Relaxed surfaces of SnAs2Mg4Se3 (I-4m2)

Miller indices refer to the conventional cell with roughly a = 4.2 Å, c = 30.0 Å. A slab's termination, or an adsorbate's site, needn't be the most stable one. Unless it was free, the lattice is the bulk crystal's, which may come from another functional.

A (1 1 10) slab (10 As, 20 Mg, 15 Se and 5 Sn atoms), relaxed in r2SCAN:
50
Lattice="5.9715 0 0 0 21.1809 0 0 0 22.8814" pbc="T T F"
As 1.533 4.386 6.914
As 1.234 0.242 7.018
Se 1.46 17.083 7.045
Se 1.576 8.583 7.131
Se 1.503 12.825 7.092
Mg 2.853 6.479 7.625
Mg 2.743 10.724 7.629
Mg 2.677 14.963 7.581
Mg 2.554 19.273 7.563
Sn 2.647 2.313 7.711
Mg 0.235 4.424 9.224
Mg 0.117 12.824 9.233
Mg 0.045 17.068 9.168
Mg 0.193 8.615 9.272
Se 4.629 10.706 9.32
Se 4.572 14.933 9.264
As 4.486 19.177 9.259
Sn 0.023 0.137 9.357
As 4.59 2.348 9.421
Se 4.684 6.505 9.373
As 1.518 17.047 11.344
Se 1.647 8.623 11.441
Mg 3.148 10.734 11.43
Se 1.577 12.807 11.4
Mg 3.059 14.917 11.358
Sn 3.012 19.213 11.441
As 1.518 0.198 11.538
Mg 3.059 2.328 11.523
Se 1.577 4.438 11.481
Mg 3.148 6.512 11.451
Se 4.684 10.741 13.509
As 4.59 14.898 13.461
Sn 0.023 17.108 13.525
Se 4.572 2.313 13.617
Mg 0.117 4.422 13.649
Se 4.629 6.539 13.561
Mg 0.193 8.631 13.609
As 4.486 19.25 13.622
Mg 0.045 0.178 13.713
Mg 0.235 12.822 13.658
Sn 2.647 14.933 15.17
Mg 2.677 2.283 15.301
Mg 2.743 6.522 15.252
Mg 2.853 10.767 15.256
Mg 2.554 19.154 15.318
Se 1.46 0.163 15.836
Se 1.503 4.421 15.789
Se 1.576 8.663 15.75
As 1.234 17.004 15.864
As 1.533 12.859 15.967

A (101) slab (6 As, 12 Mg, 9 Se and 3 Sn atoms), relaxed in r2SCAN with the first 10 atoms held:
30
Lattice="4.2225 0 0 -2.1112 15.1731 0 0 0 26.2424" pbc="T T F"
Mg 0 5.388 11.341
Se 2.111 6.852 11.547
Mg 0 11.255 12.166
As 2.111 12.741 12.375
Mg 2.111 2.155 13.019
Se 0 3.628 13.226
Mg 2.111 8.022 13.843
Se 0 9.488 14.049
Sn 2.111 13.998 14.683
As 2.111 0.376 14.901
Se 2.111 7.617 7.272
Mg 0 6.405 7.642
As 2.111 13.588 8.024
Mg 0 12.259 8.499
Se 0 4.201 8.932
Mg 2.111 2.792 9.147
Mg 2.111 8.661 9.631
Se 0 10.07 9.877
Sn 2.111 14.5 10.39
As 2.111 0.887 10.765
Mg 0 4.677 15.63
Se 2.111 6.202 15.678
Mg 0 10.59 16.418
As 2.111 12.109 16.509
Mg 2.111 1.656 17.252
Se 0 3.01 17.517
Mg 2.111 7.783 17.645
Se 0 8.928 18.339
Sn 2.111 13.826 18.404
As 0 14.958 19.377

A (100) slab (10 As, 20 Mg, 15 Se and 5 Sn atoms), relaxed in r2SCAN:
50
Lattice="4.2225 0 0 0 30.051 0 0 0 22.7649" pbc="T T F"
As 2.111 1.482 6.797
As 2.111 13.624 6.977
Se 2.111 19.647 6.987
Se 2.111 25.533 7.045
Se 2.111 7.517 7.083
Mg 0 18.365 7.404
Sn 0 0.146 7.509
Mg 0 6.344 7.62
Mg 0 24.284 7.558
Mg 0 12.302 7.672
Mg 2.111 2.888 9.116
Se 0 4.366 9.228
Mg 2.111 8.899 9.248
Sn 2.111 14.955 9.179
As 0 16.548 9.223
Mg 2.111 20.918 9.19
Mg 2.111 26.851 9.212
Se 0 10.352 9.328
Se 0 22.44 9.269
As 0 28.389 9.316
As 2.111 1.537 11.382
Mg 0 5.851 11.382
Se 2.111 7.338 11.382
Mg 0 11.936 11.382
As 2.111 13.481 11.382
Mg 0 18.003 11.382
Se 2.111 19.535 11.382
Mg 0 23.885 11.382
Se 2.111 25.428 11.382
Sn 0 30.006 11.382
Se 0 10.352 13.437
As 0 28.389 13.449
Se 0 4.366 13.537
Mg 2.111 8.899 13.517
As 0 16.548 13.542
Se 0 22.44 13.496
Mg 2.111 2.888 13.649
Sn 2.111 14.955 13.586
Mg 2.111 20.918 13.575
Mg 2.111 26.851 13.553
Mg 0 6.344 15.145
Mg 0 12.302 15.093
Mg 0 24.284 15.207
Sn 0 0.146 15.256
Mg 0 18.365 15.361
Se 2.111 7.517 15.681
Se 2.111 25.533 15.72
As 2.111 13.624 15.788
Se 2.111 19.647 15.778
As 2.111 1.482 15.968

A (118) slab (20 As, 40 Mg, 30 Se and 10 Sn atoms), relaxed in r2SCAN with the first 38 atoms held:
100
Lattice="11.943 0 0 2.9857 19.1937 0 0 0 26.0067" pbc="T T F"
Mg 5.971 4.724 10.915
Mg 11.943 4.724 10.915
Se 4.479 2.636 11.162
Se 10.45 2.636 11.162
Mg 5.971 0.543 11.405
Mg 11.943 0.543 11.405
As 7.464 17.633 11.64
As 13.436 17.633 11.64
Sn 2.986 15.478 11.835
Sn 8.957 15.478 11.835
As 7.464 13.323 12.029
As 13.436 13.323 12.029
Mg 2.986 11.22 12.264
Mg 8.957 11.22 12.264
Se 1.493 9.126 12.507
Se 7.464 9.126 12.507
Mg 2.986 7.038 12.754
Mg 8.957 7.038 12.754
Se 1.493 4.952 13.003
Se 7.464 4.952 13.003
Mg 2.986 2.866 13.252
Mg 8.957 2.866 13.252
Se 1.493 0.778 13.5
Se 7.464 0.778 13.5
Mg 5.971 17.879 13.743
Mg 11.943 17.879 13.743
As 4.479 15.775 13.978
As 10.45 15.775 13.978
Sn 5.971 13.62 14.172
Sn 11.943 13.62 14.172
As 4.479 11.466 14.366
As 10.45 11.466 14.366
Mg 5.971 9.362 14.601
Mg 11.943 9.362 14.601
Se 4.479 7.268 14.844
Se 10.45 7.268 14.844
Mg 5.971 5.181 15.092
Mg 11.943 5.181 15.092
As 13.087 17.138 7.231
Se 13.403 12.916 7.733
Se 7.441 13.144 7.716
As 8.255 18.092 7.707
Mg 2.564 15.156 8.015
Mg 8.576 15.424 8.006
Sn 10.994 0.211 8.098
Se 1.417 8.733 8.23
Se 7.413 8.739 8.23
Mg 2.665 10.877 8.496
Mg 8.549 10.987 8.453
Se 1.338 4.569 8.723
Se 7.418 4.39 8.787
Mg 8.561 6.624 8.982
Mg 2.609 6.695 8.999
As 7.044 0.009 9.065
As 1.458 0.339 9.147
Mg 8.765 2.265 9.153
Mg 2.663 2.593 9.395
Sn 6.143 17.518 9.414
Sn 11.797 17.292 9.537
As 4.543 15.351 9.64
As 10.438 15.089 9.715
Mg 6.004 13.228 9.845
Mg 11.998 13.046 9.853
Se 10.443 11.007 10.151
Se 4.544 11.076 10.177
Mg 11.939 8.919 10.343
Mg 6.003 8.95 10.346
Se 4.512 6.841 10.668
Se 10.455 6.825 10.674
Se 4.508 3.059 15.32
Se 10.458 3.085 15.348
Mg 5.975 0.932 15.655
Mg 11.967 1.008 15.668
Se 7.51 18.008 15.836
Se 13.444 18.11 15.85
Mg 3.044 16.063 16.149
Mg 8.983 15.861 16.164
As 13.422 14.02 16.29
As 7.524 13.741 16.37
Sn 2.843 11.819 16.464
Mg 8.63 7.277 16.615
Sn 9.126 11.573 16.597
Mg 2.801 7.681 16.85
As 7.436 9.549 16.857
As 13.021 9.909 16.936
Mg 8.547 3.128 17.023
Mg 2.628 3.363 17.005
Se 1.45 5.566 17.21
Se 7.313 5.29 17.287
Mg 11.546 18.045 17.542
Mg 5.639 18.294 17.517
Se 7.376 1.059 17.787
Se 1.454 1.285 17.762
Sn 5.029 9.724 17.899
Mg 11.568 13.652 18.002
Mg 5.547 13.983 17.992
As 11.242 10.995 18.301
Se 10.418 15.916 18.296
Se 4.448 16.233 18.267
As 4.134 11.988 18.769
